Relaxed crystal structures

TiNbV (Fmm2), relaxed in r2SCAN:
{"group": "Fmm2", "cell": {"a": 3.216, "b": 4.515, "c": 13.665}, "sites": [["V", "4a", 0, 0, 0], ["Nb", "4a", 0, 0, 0.3358], ["Ti", "4a", 0, 0, 0.6564]]}

TiNbV (P4/nmm), relaxed in r2SCAN:
{"group": "P4/nmm", "origin": 2, "cell": {"a": 3.265, "c": 9.349}, "sites": [["V", "2c", 0.25, 0.25, 0.0672], ["Ti", "2c", 0.25, 0.25, 0.7628], ["Nb", "2c", 0.25, 0.25, 0.4174]]}
